Relaxed structures: PbHf0.5Ge0.5O3/NaSbO3 on LSAT(001)

Each layer is strained to the substrate's lattice, and an alloy is one ordered cell. In a superlattice, the layers' middles were held while the interfaces relaxed.

Bulk PbHf0.5Ge0.5O3, strained in its (001) plane, started from a⁻a⁻c⁺ tilts (PbHf0.5Ge0.5O3), relaxed in r2SCAN:
{"group": "P2_1/c", "cell": {"a": 5.463, "b": 5.463, "c": 9.83, "beta": 123.76}, "sites": [["Ge", "2d", 0.5, 0, 0.5], ["Hf", "2a", 0, 0, 0], ["O", "4e", 0.2339, 0.7105, 0.9997], ["O", "4e", 0.2593, 0.5, 0.7585], ["O", "4e", 0.2892, 0.2342, 0.9997], ["Pb", "4e", 0.2501, 0.5001, 0.25]]}

Bulk PbHf0.5Ge0.5O3, strained in its (001) plane, started from a⁻a⁻c⁻ tilts (PbHf0.5Ge0.5O3), relaxed in r2SCAN:
{"group": "P-1", "cell": {"a": 5.463, "b": 5.463, "c": 5.622, "alpha": 119.06, "beta": 119.06, "gamma": 90.0}, "sites": [["Ge", "1e", 0.5, 0.5, 0], ["Hf", "1a", 0, 0, 0], ["O", "2i", 0.2312, 0.2924, 0.9998], ["O", "2i", 0.2583, 0.2588, 0.5169], ["O", "2i", 0.2927, 0.7689, 0.0004], ["Pb", "2i", 0.25, 0.7499, 0.5]]}

A superlattice of the two layers (7 Ge, 6 Hf, 11 Na, 72 O, 13 Pb and 11 Sb atoms), relaxed in r2SCAN:
120
Lattice="5.463 0 0 0 5.463 0 0.0025 -0.0024 47.623" pbc="T T T"
Sb 5.457 5.442 0.031
Ge 2.712 2.712 0.063
O 3.842 1.158 0.166
O 4.28 3.835 0.17
O 0.416 0.102 1.926
Na 5.458 2.574 1.866
O 2.337 2.818 1.874
Na 2.739 5.278 1.863
O 3.84 1.1 3.493
O 4.355 3.841 3.49
Sb 2.736 2.72 3.801
Sb 5.452 5.454 3.843
O 1.116 1.593 4.148
O 1.608 4.323 4.141
Na 2.687 0.192 5.729
O 3.198 2.606 5.737
Na 0.038 2.918 5.733
O 4.983 5.334 5.753
O 1.126 1.596 7.317
O 1.606 4.328 7.317
Sb 0 0 7.661
Sb 2.732 2.732 7.661
O 3.857 1.135 8.006
O 4.337 3.867 8.006
O 0.48 0.123 9.577
Na 5.423 2.534 9.577
O 2.251 2.854 9.577
Na 2.771 5.265 9.577
O 3.857 1.135 11.148
O 4.337 3.867 11.148
Sb 5.463 0 11.492
Sb 2.732 2.732 11.492
O 1.126 1.596 11.836
O 1.606 4.328 11.836
Na 2.692 0.198 13.407
O 3.212 2.609 13.407
Na 0.04 2.929 13.407
O 4.983 5.34 13.407
O 1.126 1.601 14.967
O 1.61 4.335 14.999
Sb 5.459 0.008 15.311
Sb 2.735 2.731 15.32
O 3.854 1.132 15.656
O 4.34 3.869 15.665
O 0.452 0.167 17.22
Na 5.442 2.561 17.232
O 2.28 2.811 17.236
Na 2.756 5.269 17.223
O 4.337 3.871 18.817
O 3.83 1.11 18.884
Sb 0.003 0.003 19.124
Sb 2.729 2.733 19.165
O 1.629 4.369 19.325
O 1.092 1.638 19.479
O 3.053 2.787 21.104
O 5.248 5.358 21.071
Pb 2.732 0.048 21.261
Na 5.46 2.813 21.296
O 1.328 1.565 22.996
O 1.542 4.148 23.066
Hf 0.004 0.023 23.153
O 3.929 1.344 23.237
Ge 2.742 2.749 23.164
O 4.13 3.954 23.267
O 2.618 2.726 25.114
Pb 2.746 0 25.182
Pb 0.013 2.753 25.151
O 0.084 0.013 25.25
Ge 0.01 0.003 27.211
O 4.328 1.464 27.181
Hf 2.729 2.73 27.212
O 1.134 3.993 27.241
O 4.002 4.326 27.167
O 1.475 1.132 27.261
Pb 2.743 -0.001 29.246
Pb 5.463 2.73 29.241
O 5.428 5.458 29.178
O 2.751 2.733 29.318
Hf 5.464 -0.001 31.282
O 3.866 1.263 31.283
O 1.264 1.597 31.28
Ge 2.732 2.731 31.282
O 4.2 3.864 31.283
O 1.599 4.199 31.281
Pb 2.732 -0.001 33.325
Pb 0.001 2.73 33.324
O 2.73 2.73 33.256
O 0.003 -0.001 33.394
Ge 0.001 -0.001 35.367
O 1.469 1.132 35.369
O 4.331 1.467 35.366
Hf 2.733 2.73 35.367
O 1.135 3.994 35.368
O 3.996 4.328 35.366
O 5.462 -0.002 37.341
Pb 2.733 -0.001 37.41
Pb 5.464 2.73 37.41
O 2.735 2.731 37.479
Hf 5.464 0.003 39.441
O 1.25 1.613 39.448
O 1.608 4.216 39.449
O 3.858 1.262 39.482
Ge 2.727 2.735 39.474
O 4.204 3.864 39.483
Pb 2.726 0.001 41.521
O 2.686 2.741 41.451
Pb 5.465 2.731 41.523
O 0.062 0.013 41.554
Ge 5.459 0.011 43.465
O 4.237 1.38 43.493
O 4.091 4.251 43.486
O 1.358 1.24 43.611
Hf 2.736 2.744 43.59
O 1.223 4.11 43.603
Pb 5.459 2.771 45.646
Pb 2.735 0.051 45.65
O 2.882 2.711 45.715
O 5.275 5.444 45.668
O 1.21 1.548 47.403
O 1.566 4.225 47.406
